Relaxed surfaces of ScTiN2 (P4/mmm)

Miller indices refer to the conventional cell with roughly a = 3.1 Å, c = 4.4 Å. A slab's termination, or an adsorbate's site, needn't be the most stable one. Unless it was free, the lattice is the bulk crystal's, which may come from another functional.

A (110) slab (14 N, 7 Sc and 7 Ti atoms), relaxed in r2SCAN:
28
Lattice="4.3473 0 0 0 4.3608 0 0 0 27.9823" pbc="T T F"
Sc 0 0 7.432
N 0 2.18 7.431
N 2.174 0 7.507
Ti 2.174 2.18 7.653
N 0 0 9.599
Sc 0 2.18 9.641
N 2.174 2.18 9.626
Ti 2.174 0 9.656
Sc 0 0 11.81
N 2.174 0 11.835
N 0 2.18 11.813
Ti 2.174 2.18 11.766
N 0 0 13.991
Ti 2.174 0 13.991
Sc 0 2.18 13.991
N 2.174 2.18 13.991
N 2.174 0 16.147
Sc 0 0 16.172
N 0 2.18 16.17
Ti 2.174 2.18 16.217
Ti 2.174 0 18.326
Sc 0 2.18 18.342
N 0 0 18.384
N 2.174 2.18 18.356
Ti 2.174 2.18 20.33
Sc 0 0 20.55
N 2.174 0 20.475
N 0 2.18 20.551

A (001) slab (8 N, 4 Sc and 4 Ti atoms), relaxed in r2SCAN with the first 8 atoms held:
16
Lattice="3.0835 0 0 0 3.0835 0 0 0 30.1157" pbc="T T F"
Sc 0 0 11.797
N 1.542 1.542 11.797
N 0 0 13.971
Ti 1.542 1.542 13.971
Sc 0 0 16.145
N 1.542 1.542 16.145
N 0 0 18.318
Ti 1.542 1.542 18.318
Sc 0 0 7.5
N 1.542 1.542 7.51
N 0 0 9.603
Ti 1.542 1.542 9.651
Sc 0 0 20.472
N 1.542 1.542 20.53
Ti 1.542 1.542 22.526
N 0 0 22.695

A (110) slab (8 N, 4 Sc and 4 Ti atoms), relaxed in RPBE:
16
Lattice="4.3878 0 0 0 4.4071 0 0 0 21.5106" pbc="T T F"
N 0 0 7.436
Sc 0 2.204 7.453
N 2.194 2.204 7.497
Ti 2.194 0 7.654
N 2.194 0 9.625
N 0 2.204 9.621
Sc 0 0 9.673
Ti 2.194 2.204 9.693
Ti 2.194 0 11.818
Sc 0 2.204 11.838
N 0 0 11.889
N 2.194 2.204 11.886
Ti 2.194 2.204 13.856
N 2.194 0 14.013
Sc 0 0 14.057
N 0 2.204 14.074

A (110) slab with O added as an adsorbate (16 N, 1 O, 8 Sc and 8 Ti atoms), relaxed in RPBE with the first 16 atoms held:
33
Lattice="4.3878 4.4071 0 -4.3878 4.4071 0 0 0 21.5106" pbc="T T F"
N 0 0 6.186
N -2.194 2.204 6.247
Sc 0 2.204 6.203
N 2.194 2.204 6.247
N 0 4.407 6.186
Sc 0 6.611 6.203
Ti -2.194 4.407 6.404
Ti 2.194 4.407 6.404
Sc 0 0 8.423
Ti -2.194 2.204 8.443
N 0 2.204 8.371
Ti 2.194 2.204 8.443
N -2.194 4.407 8.375
Sc 0 4.407 8.423
N 2.194 4.407 8.375
N 0 6.611 8.371
N -2.194 2.203 10.632
Sc 0.037 2.204 10.636
Ti -2.194 4.442 10.601
Ti 2.194 4.375 10.601
N -2.194 6.61 10.55
Sc -0.036 6.611 10.636
N 0 0 10.656
N 0.001 4.407 10.656
Ti -2.193 2.203 12.608
N -2.194 4.384 12.716
N 2.194 4.43 12.716
N -0.103 2.203 12.83
N 0.103 6.61 12.83
Sc 0.001 0 12.867
Sc 0 4.407 12.867
Ti -2.192 6.61 13.172
O -2.191 6.611 14.823

A (110) slab (16 N, 8 Sc and 8 Ti atoms), relaxed in RPBE with the first 16 atoms held:
32
Lattice="4.3878 4.4071 0 -4.3878 4.4071 0 0 0 21.5106" pbc="T T F"
N 0 0 6.186
N -2.194 2.204 6.247
Sc 0 2.204 6.203
N 2.194 2.204 6.247
N 0 4.407 6.186
Sc 0 6.611 6.203
Ti -2.194 4.407 6.404
Ti 2.194 4.407 6.404
Sc 0 0 8.423
Ti -2.194 2.204 8.443
N 0 2.204 8.371
Ti 2.194 2.204 8.443
N -2.194 4.407 8.375
Sc 0 4.407 8.423
N 2.194 4.407 8.375
N 0 6.611 8.371
N 0 0 10.64
N -2.194 2.203 10.637
Sc 0 2.203 10.586
N 2.194 2.203 10.638
Ti -2.194 4.407 10.562
N 0 4.407 10.64
Ti 2.194 4.407 10.562
Sc 0 6.611 10.586
Ti -2.194 2.203 12.606
Ti 2.194 2.203 12.605
Sc 0 0 12.807
N 0 2.203 12.822
N -2.194 4.407 12.764
Sc 0 4.407 12.807
N 2.194 4.407 12.764
N 0 6.61 12.823
